Relaxed structures from a DFT study of GeH4 adsorbed on bare CoSi2(111), ending in a Si-Co-Si trilayer

They can include metastable forms and reference structures, such as a clean host or a free molecule. Learned potentials proposed many of the starting structures, and made any amorphous part.

A slab (Co27GeH4Si54), relaxed in r2SCAN+rVV10 with the first 27 atoms held:
86
Lattice="11.2586 0 0 -5.6293 9.7502 0 0 0 25" pbc="T T F"
Si 0 0 5
Si 3.753 0 5
Si 7.506 0 5
Si -1.876 3.25 5
Si 1.876 3.25 5
Si 5.629 3.25 5
Si -3.753 6.5 5
Si 0 6.5 5
Si 3.753 6.5 5
Co 0 2.167 5.766
Co 3.753 2.167 5.766
Co 7.506 2.167 5.766
Co -1.876 5.417 5.766
Co 1.876 5.417 5.766
Co 5.629 5.417 5.766
Co -3.753 8.667 5.766
Co 0 8.667 5.766
Co 3.753 8.667 5.766
Si 1.876 1.083 6.532
Si 5.629 1.083 6.532
Si 9.382 1.083 6.532
Si 0 4.333 6.532
Si 3.753 4.333 6.532
Si 7.506 4.333 6.532
Si -1.876 7.583 6.532
Si 1.876 7.583 6.532
Si 5.629 7.583 6.532
Si 0.009 2.166 8.041
Si 3.755 2.165 8.041
Si 7.511 2.166 8.043
Si -1.871 5.414 8.041
Si 1.881 5.41 8.041
Si 5.635 5.413 8.041
Si -3.747 8.664 8.041
Si 0.004 8.663 8.043
Si 3.761 8.661 8.044
Co 1.882 1.081 8.845
Co 5.631 1.082 8.841
Co 9.391 1.081 8.841
Co 0.005 4.33 8.845
Co 3.757 4.33 8.844
Co 7.511 4.332 8.844
Co -1.871 7.581 8.845
Co 1.882 7.576 8.842
Co 5.637 7.579 8.845
Si -1.872 3.248 9.635
Si 1.881 3.247 9.64
Si 5.634 3.249 9.635
Si -3.747 6.498 9.64
Si 0.004 6.496 9.638
Si 3.759 6.496 9.636
Si -5.623 9.746 9.635
Si -1.873 9.747 9.638
Si 1.881 9.747 9.613
Si 1.886 1.078 11.14
Si 5.635 1.079 11.138
Si 9.396 1.08 11.137
Si 0.009 4.327 11.14
Si 3.761 4.327 11.139
Si 7.515 4.33 11.139
Si -1.868 7.577 11.141
Si 1.885 7.573 11.138
Si 5.641 7.576 11.139
Co -1.868 3.245 11.931
Co 1.884 3.245 11.937
Co 5.637 3.245 11.93
Co -3.745 6.495 11.936
Co 0.008 6.494 11.934
Co 3.761 6.494 11.932
Co -5.621 9.745 11.93
Co -1.868 9.746 11.934
Co 1.885 9.745 11.9
Si 0.004 2.163 12.594
Si 3.759 2.163 12.594
Si 7.511 2.162 12.573
Si -1.872 5.413 12.592
Si 1.882 5.413 12.594
Si 5.635 5.413 12.591
Si -3.748 8.663 12.592
Si 0.007 8.665 12.578
Si 3.758 8.664 12.573
H 8.963 0.781 15.44
H 6.488 0.909 15.595
H 1.993 8.451 15.626
Ge 7.723 0.154 16.066
H 7.822 0.227 17.584

A slab (Co27GeH4Si54), relaxed in r2SCAN+rVV10 with the first 27 atoms held:
86
Lattice="11.2586 0 0 -5.6293 9.7502 0 0 0 25" pbc="T T F"
Si 0 0 5
Si 3.753 0 5
Si 7.506 0 5
Si -1.876 3.25 5
Si 1.876 3.25 5
Si 5.629 3.25 5
Si -3.753 6.5 5
Si 0 6.5 5
Si 3.753 6.5 5
Co 0 2.167 5.766
Co 3.753 2.167 5.766
Co 7.506 2.167 5.766
Co -1.876 5.417 5.766
Co 1.876 5.417 5.766
Co 5.629 5.417 5.766
Co -3.753 8.667 5.766
Co 0 8.667 5.766
Co 3.753 8.667 5.766
Si 1.876 1.083 6.532
Si 5.629 1.083 6.532
Si 9.382 1.083 6.532
Si 0 4.333 6.532
Si 3.753 4.333 6.532
Si 7.506 4.333 6.532
Si -1.876 7.583 6.532
Si 1.876 7.583 6.532
Si 5.629 7.583 6.532
Si 0.004 2.163 8.041
Si 3.757 2.164 8.042
Si 7.514 2.163 8.041
Si -1.871 5.409 8.042
Si 1.882 5.412 8.041
Si 5.634 5.412 8.041
Si -3.748 8.662 8.043
Si 0.008 8.663 8.044
Si 3.76 8.664 8.041
Co 1.879 1.08 8.843
Co 5.636 1.082 8.842
Co 9.389 1.08 8.845
Co 0.006 4.328 8.845
Co 3.758 4.329 8.846
Co 7.511 4.328 8.845
Co -1.87 7.576 8.842
Co 1.884 7.579 8.844
Co 5.634 7.579 8.844
Si -1.871 3.246 9.639
Si 1.881 3.246 9.638
Si 5.634 3.247 9.638
Si -3.748 6.495 9.634
Si 0.007 6.495 9.634
Si 3.759 6.496 9.638
Si -5.625 9.746 9.637
Si -1.871 9.746 9.622
Si 1.882 9.747 9.633
Si 1.886 1.078 11.139
Si 5.643 1.078 11.138
Si 9.395 1.077 11.14
Si 0.01 4.326 11.14
Si 3.763 4.327 11.14
Si 7.517 4.325 11.14
Si -1.866 7.573 11.139
Si 1.889 7.574 11.138
Si 5.639 7.575 11.139
Co -1.867 3.244 11.936
Co 1.885 3.244 11.935
Co 5.639 3.243 11.934
Co -3.744 6.492 11.928
Co 0.009 6.494 11.93
Co 3.762 6.493 11.935
Co -5.619 9.744 11.934
Co -1.866 9.743 11.912
Co 1.888 9.743 11.926
Si 0.007 2.162 12.594
Si 3.759 2.16 12.583
Si 7.512 2.16 12.591
Si -1.871 5.414 12.593
Si 1.882 5.413 12.591
Si 5.636 5.413 12.591
Si -3.744 8.661 12.579
Si 0.008 8.662 12.573
Si 3.759 8.662 12.59
H -2.113 7.9 15.402
H -0.194 9.453 15.681
H 3.11 0.565 15.819
Ge -1.613 9.136 16.139
H -1.615 8.873 17.639

A slab (Co27GeH4Si54), relaxed in r2SCAN+rVV10 with the first 27 atoms held:
86
Lattice="11.2586 0 0 -5.6293 9.7502 0 0 0 25" pbc="T T F"
Si 0 0 5
Si 3.753 0 5
Si 7.506 0 5
Si -1.876 3.25 5
Si 1.876 3.25 5
Si 5.629 3.25 5
Si -3.753 6.5 5
Si 0 6.5 5
Si 3.753 6.5 5
Co 0 2.167 5.766
Co 3.753 2.167 5.766
Co 7.506 2.167 5.766
Co -1.876 5.417 5.766
Co 1.876 5.417 5.766
Co 5.629 5.417 5.766
Co -3.753 8.667 5.766
Co 0 8.667 5.766
Co 3.753 8.667 5.766
Si 1.876 1.083 6.532
Si 5.629 1.083 6.532
Si 9.382 1.083 6.532
Si 0 4.333 6.532
Si 3.753 4.333 6.532
Si 7.506 4.333 6.532
Si -1.876 7.583 6.532
Si 1.876 7.583 6.532
Si 5.629 7.583 6.532
Si 0.006 2.163 8.042
Si 3.757 2.163 8.041
Si 7.511 2.162 8.043
Si -1.869 5.415 8.042
Si 1.883 5.414 8.04
Si 5.633 5.415 8.042
Si -3.747 8.663 8.041
Si 0.006 8.662 8.041
Si 3.758 8.661 8.041
Co 1.881 1.079 8.845
Co 5.633 1.078 8.843
Co 9.388 1.078 8.843
Co 0.007 4.331 8.843
Co 3.757 4.331 8.844
Co 7.511 4.331 8.843
Co -1.871 7.581 8.845
Co 1.882 7.578 8.844
Co 5.634 7.58 8.845
Si -1.871 3.247 9.626
Si 1.882 3.246 9.637
Si 5.633 3.246 9.629
Si -3.748 6.498 9.635
Si 0.005 6.497 9.638
Si 3.758 6.497 9.638
Si -5.624 9.746 9.638
Si -1.873 9.746 9.638
Si 1.881 9.745 9.632
Si 1.887 1.076 11.14
Si 5.638 1.074 11.138
Si 9.395 1.074 11.138
Si 0.012 4.327 11.139
Si 3.762 4.328 11.139
Si 7.516 4.33 11.139
Si -1.865 7.577 11.14
Si 1.887 7.574 11.139
Si 5.64 7.577 11.14
Co -1.867 3.244 11.917
Co 1.886 3.244 11.933
Co 5.637 3.245 11.921
Co -3.744 6.495 11.931
Co 0.009 6.494 11.934
Co 3.762 6.494 11.934
Co -5.62 9.744 11.935
Co -1.867 9.744 11.935
Co 1.885 9.742 11.926
Si 0.005 2.163 12.586
Si 3.76 2.163 12.588
Si 7.511 2.16 12.566
Si -1.871 5.412 12.586
Si 1.883 5.412 12.592
Si 5.636 5.412 12.589
Si -3.747 8.662 12.591
Si 0.007 8.663 12.591
Si 3.758 8.663 12.591
H 7.693 4.25 15.468
H 8.972 2.148 15.811
H 6.49 2.116 15.874
Ge 7.731 2.927 16.221
H 7.766 3.191 17.72

A slab (Co27GeH4Si54), relaxed in r2SCAN+rVV10 with the first 27 atoms held:
86
Lattice="11.2586 0 0 -5.6293 9.7502 0 0 0 25" pbc="T T F"
Si 0 0 5
Si 3.753 0 5
Si 7.506 0 5
Si -1.876 3.25 5
Si 1.876 3.25 5
Si 5.629 3.25 5
Si -3.753 6.5 5
Si 0 6.5 5
Si 3.753 6.5 5
Co 0 2.167 5.766
Co 3.753 2.167 5.766
Co 7.506 2.167 5.766
Co -1.876 5.417 5.766
Co 1.876 5.417 5.766
Co 5.629 5.417 5.766
Co -3.753 8.667 5.766
Co 0 8.667 5.766
Co 3.753 8.667 5.766
Si 1.876 1.083 6.532
Si 5.629 1.083 6.532
Si 9.382 1.083 6.532
Si 0 4.333 6.532
Si 3.753 4.333 6.532
Si 7.506 4.333 6.532
Si -1.876 7.583 6.532
Si 1.876 7.583 6.532
Si 5.629 7.583 6.532
Si -0.007 2.182 8.038
Si 3.747 2.155 8.041
Si 7.509 2.168 8.038
Si -1.885 5.41 8.033
Si 1.87 5.416 8.047
Si 5.642 5.415 8.038
Si -3.734 8.646 8.039
Si -0.003 8.655 8.043
Si 3.752 8.663 8.048
Co 1.864 1.069 8.815
Co 5.628 1.078 8.845
Co 9.39 1.09 8.833
Co 3.755 4.326 8.84
Co 7.502 4.327 8.845
Co 5.648 7.581 8.83
Co -0.006 4.35 8.852
Co -1.86 7.562 8.865
Co 1.867 7.575 8.887
Si 7.513 0.01 9.573
Si 1.871 3.241 9.558
Si 5.64 3.241 9.626
Si -1.877 3.252 9.633
Si -3.745 6.49 9.641
Si 3.77 6.495 9.562
Si -1.882 9.743 9.568
Si 5.627 9.742 9.616
Si 0.003 6.494 9.691
Si 1.853 1.069 11.097
Si 5.628 1.064 11.148
Si 9.401 1.095 11.116
Si -0.012 4.331 11.141
Si 3.793 4.299 11.129
Si 7.499 4.317 11.125
Si 5.65 7.58 11.114
Si -1.861 7.548 11.168
Si 1.845 7.557 11.208
Co 1.874 3.234 11.826
Co 3.773 6.486 11.831
Co -1.915 9.735 11.828
Co 1.902 9.749 11.836
Co -1.868 3.25 11.938
Co 5.632 3.222 11.943
Co 7.503 6.493 11.947
Co -5.627 9.747 11.923
Co -0.016 6.464 12.08
Si 3.733 2.147 12.502
Si 0.006 2.159 12.547
Si 7.525 2.165 12.549
Si 1.957 5.365 12.53
Si 5.638 5.403 12.549
Si 3.772 8.658 12.49
Si -1.949 5.383 12.585
Si -3.772 8.659 12.553
Si -0.022 8.711 12.579
H 0.055 9.07 14.033
H 2.052 5.409 14.138
Ge 0.293 6.041 14.313
H -0.099 4.756 15.054
H 0.709 7.101 15.34

A slab (Co27GeH4Si54), relaxed in rev-vdW-DF2 with the first 27 atoms held:
86
Lattice="11.3464 0 0 -5.6732 9.8263 0 0 0 25.195" pbc="T T F"
Si 0 0 5.039
Si 3.782 0 5.039
Si 7.564 0 5.039
Si -1.891 3.275 5.039
Si 1.891 3.275 5.039
Si 5.673 3.275 5.039
Si -3.782 6.551 5.039
Si 0 6.551 5.039
Si 3.782 6.551 5.039
Co 0 2.184 5.811
Co 3.782 2.184 5.811
Co 7.565 2.184 5.811
Co -1.891 5.459 5.811
Co 1.891 5.459 5.811
Co 5.673 5.459 5.811
Co -3.782 8.735 5.811
Co 0 8.735 5.811
Co 3.782 8.735 5.811
Si 1.891 1.091 6.583
Si 5.673 1.091 6.583
Si 9.455 1.091 6.583
Si 0 4.367 6.583
Si 3.782 4.367 6.583
Si 7.564 4.367 6.583
Si -1.891 7.642 6.583
Si 1.891 7.642 6.583
Si 5.673 7.642 6.583
Si 0.004 2.181 8.102
Si 3.786 2.177 8.102
Si 7.568 2.181 8.102
Si -1.887 5.457 8.102
Si 1.893 5.455 8.104
Si 5.679 5.455 8.104
Si -3.775 8.734 8.102
Si 0.001 8.734 8.102
Si 3.786 8.734 8.104
Co 1.896 1.089 8.917
Co 5.677 1.089 8.917
Co 9.46 1.09 8.917
Co 0.003 4.364 8.917
Co 3.786 4.361 8.914
Co 7.569 4.364 8.917
Co -1.887 7.641 8.917
Co 1.892 7.642 8.914
Co 5.681 7.642 8.914
Si -1.887 3.273 9.729
Si 1.894 3.272 9.726
Si 5.678 3.272 9.727
Si -3.777 6.548 9.726
Si 0.003 6.548 9.726
Si 3.786 6.548 9.707
Si -5.669 9.825 9.726
Si -1.887 9.824 9.73
Si 1.895 9.825 9.726
Si 1.901 1.086 11.233
Si 5.681 1.086 11.233
Si 9.464 1.088 11.232
Si 0.008 4.361 11.232
Si 3.791 4.358 11.23
Si 7.574 4.361 11.233
Si -1.882 7.638 11.233
Si 1.897 7.639 11.23
Si 5.686 7.639 11.23
Co -1.884 3.271 12.043
Co 1.899 3.27 12.039
Co 5.68 3.27 12.04
Co -3.774 6.547 12.04
Co 0.007 6.547 12.039
Co 3.79 6.546 12.01
Co -5.665 9.822 12.039
Co -1.884 9.822 12.043
Co 1.898 9.822 12.039
Si 0.004 2.181 12.731
Si 3.786 2.182 12.733
Si 7.569 2.181 12.731
Si -1.887 5.456 12.731
Si 1.896 5.457 12.716
Si 5.676 5.457 12.716
Si -3.779 8.732 12.733
Si 0.005 8.731 12.733
Si 3.786 8.73 12.715
H 3.76 5.119 15.739
H 2.514 7.292 15.717
H 5.019 7.286 15.736
Ge 3.761 6.569 16.251
H 3.749 6.578 17.787

A slab (Co27GeH4Si54), relaxed in vdW-DF2 with the first 27 atoms held:
86
Lattice="11.6053 0 0 -5.8027 10.0505 0 0 0 25.77" pbc="T T F"
Si 0 0 5.154
Si 3.869 0 5.154
Si 7.737 0 5.154
Si -1.934 3.35 5.154
Si 1.934 3.35 5.154
Si 5.802 3.35 5.154
Si -3.869 6.7 5.154
Si 0 6.7 5.154
Si 3.869 6.7 5.154
Co 0 2.234 5.944
Co 3.869 2.234 5.944
Co 7.737 2.234 5.944
Co -1.934 5.584 5.944
Co 1.934 5.584 5.944
Co 5.802 5.584 5.944
Co -3.869 8.934 5.944
Co 0 8.934 5.944
Co 3.869 8.934 5.944
Si 1.934 1.116 6.733
Si 5.802 1.116 6.733
Si 9.671 1.116 6.733
Si 0 4.466 6.733
Si 3.869 4.466 6.733
Si 7.737 4.466 6.733
Si -1.934 7.817 6.733
Si 1.934 7.817 6.733
Si 5.802 7.817 6.733
Si 0.006 2.229 8.281
Si 3.874 2.227 8.28
Si 7.742 2.229 8.281
Si -1.929 5.58 8.281
Si 1.939 5.579 8.282
Si 5.809 5.58 8.283
Si -3.86 8.931 8.28
Si 0.003 8.931 8.28
Si 3.874 8.931 8.282
Co 1.94 1.113 9.126
Co 5.808 1.113 9.126
Co 9.677 1.114 9.126
Co 0.005 4.463 9.126
Co 3.874 4.46 9.123
Co 7.743 4.463 9.126
Co -1.929 7.814 9.126
Co 1.937 7.815 9.123
Co 5.811 7.815 9.123
Si -1.929 3.346 9.971
Si 1.939 3.346 9.968
Si 5.809 3.346 9.968
Si -3.862 6.697 9.968
Si 0.005 6.697 9.968
Si 3.874 6.697 9.953
Si -5.797 10.048 9.968
Si -1.929 10.047 9.972
Si 1.939 10.048 9.968
Si 1.947 1.109 11.501
Si 5.814 1.108 11.501
Si 9.683 1.11 11.502
Si 0.011 4.459 11.502
Si 3.88 4.456 11.499
Si 7.749 4.459 11.501
Si -1.922 7.811 11.501
Si 1.944 7.811 11.499
Si 5.817 7.811 11.499
Co -1.924 3.343 12.328
Co 1.945 3.342 12.325
Co 5.813 3.342 12.325
Co -3.857 6.695 12.325
Co 0.01 6.694 12.325
Co 3.879 6.694 12.302
Co -5.791 10.044 12.325
Co -1.924 10.044 12.329
Co 1.943 10.044 12.325
Si 1.94 5.58 13.044
Si 5.808 5.58 13.044
Si 3.874 8.93 13.044
Si 0.005 2.23 13.056
Si 3.874 2.231 13.059
Si 7.743 2.23 13.056
Si -1.928 5.579 13.056
Si -3.864 8.929 13.059
Si 0.007 8.929 13.058
H 3.873 5.242 16.241
H 2.623 7.419 16.244
H 5.134 7.413 16.244
Ge 3.876 6.691 16.764
H 3.876 6.688 18.303

A slab (Co27GeH4Si54), relaxed in rev-vdW-DF2 with the first 27 atoms held:
86
Lattice="11.3464 0 0 -5.6732 9.8263 0 0 0 25.195" pbc="T T F"
Si 0 0 5.039
Si 3.782 0 5.039
Si 7.564 0 5.039
Si -1.891 3.275 5.039
Si 1.891 3.275 5.039
Si 5.673 3.275 5.039
Si -3.782 6.551 5.039
Si 0 6.551 5.039
Si 3.782 6.551 5.039
Co 0 2.184 5.811
Co 3.782 2.184 5.811
Co 7.565 2.184 5.811
Co -1.891 5.459 5.811
Co 1.891 5.459 5.811
Co 5.673 5.459 5.811
Co -3.782 8.735 5.811
Co 0 8.735 5.811
Co 3.782 8.735 5.811
Si 1.891 1.091 6.583
Si 5.673 1.091 6.583
Si 9.455 1.091 6.583
Si 0 4.367 6.583
Si 3.782 4.367 6.583
Si 7.564 4.367 6.583
Si -1.891 7.642 6.583
Si 1.891 7.642 6.583
Si 5.673 7.642 6.583
Si -0.002 2.202 8.092
Si 3.777 2.197 8.105
Si 7.574 2.182 8.098
Si -1.893 5.452 8.098
Si 1.894 5.454 8.091
Si 5.671 5.454 8.097
Si -3.792 8.72 8.111
Si 0.011 8.717 8.111
Si 3.782 8.724 8.099
Co 1.876 1.101 8.895
Co 5.679 1.092 8.921
Co 9.473 1.093 8.893
Co 0.002 4.376 8.906
Co 3.783 4.374 8.938
Co 7.564 4.359 8.921
Co -1.887 7.629 8.939
Co 1.905 7.623 8.944
Co 5.66 7.627 8.921
Si 3.773 0.004 9.617
Si 1.907 9.825 9.646
Si -1.885 3.271 9.685
Si 1.887 3.279 9.711
Si 5.67 3.274 9.723
Si 0.01 6.548 9.736
Si 7.557 6.542 9.709
Si 5.675 9.812 9.703
Si 3.788 6.541 9.765
Si 1.869 1.107 11.198
Si 5.69 1.083 11.247
Si 9.486 1.096 11.192
Si 7.551 4.342 11.22
Si -0.022 4.36 11.193
Si 3.796 4.362 11.237
Si 5.656 7.611 11.23
Si -1.849 7.598 11.27
Si 1.901 7.611 11.261
Co -1.919 9.825 11.885
Co 1.932 9.816 11.924
Co -1.883 3.273 11.999
Co 1.875 3.292 12.032
Co 7.566 6.541 12.02
Co 5.681 9.808 12.024
Co 5.667 3.263 12.064
Co 0.05 6.525 12.095
Co 3.795 6.54 12.176
Si 3.759 2.166 12.643
Si -3.783 8.733 12.634
Si 0.002 2.15 12.674
Si 7.578 2.167 12.67
Si -1.961 5.434 12.718
Si 1.906 5.414 12.725
Si 5.723 5.441 12.715
Si -0.001 8.778 12.673
Si 3.804 8.778 12.671
H 3.166 6.181 13.611
H -0.062 9.024 14.161
Ge -0.176 5.849 14.372
H 0.041 4.457 15.003
H -0.296 6.922 15.483

A slab (Co27GeH4Si54), relaxed in vdW-DF2 with the first 27 atoms held:
86
Lattice="11.6053 0 0 -5.8027 10.0505 0 0 0 25.77" pbc="T T F"
Si 0 0 5.154
Si 3.869 0 5.154
Si 7.737 0 5.154
Si -1.934 3.35 5.154
Si 1.934 3.35 5.154
Si 5.802 3.35 5.154
Si -3.869 6.7 5.154
Si 0 6.7 5.154
Si 3.869 6.7 5.154
Co 0 2.234 5.944
Co 3.869 2.234 5.944
Co 7.737 2.234 5.944
Co -1.934 5.584 5.944
Co 1.934 5.584 5.944
Co 5.802 5.584 5.944
Co -3.869 8.934 5.944
Co 0 8.934 5.944
Co 3.869 8.934 5.944
Si 1.934 1.116 6.733
Si 5.802 1.116 6.733
Si 9.671 1.116 6.733
Si 0 4.466 6.733
Si 3.869 4.466 6.733
Si 7.737 4.466 6.733
Si -1.934 7.817 6.733
Si 1.934 7.817 6.733
Si 5.802 7.817 6.733
Si 3.856 2.221 8.281
Si 7.749 2.226 8.282
Si 0.006 2.26 8.279
Si -1.946 5.57 8.288
Si 1.93 5.577 8.301
Si 5.808 5.588 8.282
Si -3.839 8.915 8.28
Si -0.004 8.925 8.3
Si 3.87 8.928 8.288
Co 1.92 1.1 9.084
Co 5.797 1.123 9.119
Co 9.702 1.117 9.094
Co 3.878 4.45 9.121
Co 7.723 4.451 9.123
Co -1.915 7.788 9.15
Co 5.824 7.831 9.095
Co -0.007 4.487 9.152
Co 1.932 7.81 9.169
Si 7.744 0.024 9.821
Si 3.897 6.686 9.825
Si 1.936 3.333 9.851
Si 5.796 3.339 9.943
Si 9.665 3.343 9.902
Si 7.734 6.687 9.901
Si -5.795 10.046 9.938
Si -1.941 10.049 9.852
Si 0.013 6.699 10.01
Si 1.926 1.094 11.442
Si 5.8 1.097 11.507
Si 9.718 1.119 11.451
Si 7.689 4.424 11.477
Si -0.032 4.513 11.548
Si 3.865 4.451 11.511
Si -1.906 7.744 11.542
Si 5.837 7.832 11.452
Si 1.898 7.783 11.601
Co 7.787 0.001 12.13
Co 3.901 6.723 12.136
Co 1.897 3.323 12.168
Co 7.724 6.675 12.25
Co -1.962 10.008 12.171
Co 0.022 0 12.328
Co 5.773 3.319 12.334
Co 9.656 3.334 12.25
Co 0.037 6.717 12.456
Si 3.823 2.199 12.932
Si 7.734 2.221 12.948
Si 3.899 8.943 12.901
Si -0.013 2.222 12.959
Si -2.061 5.498 13.018
Si 2.017 5.544 12.997
Si 5.793 5.572 12.95
Si -3.877 8.917 12.959
Si 0.023 9.019 12.999
H 0.123 9.38 14.449
H 2.356 5.438 14.451
Ge -0.609 6.374 14.767
H -0.015 5.275 15.693
H -1.307 7.443 15.655
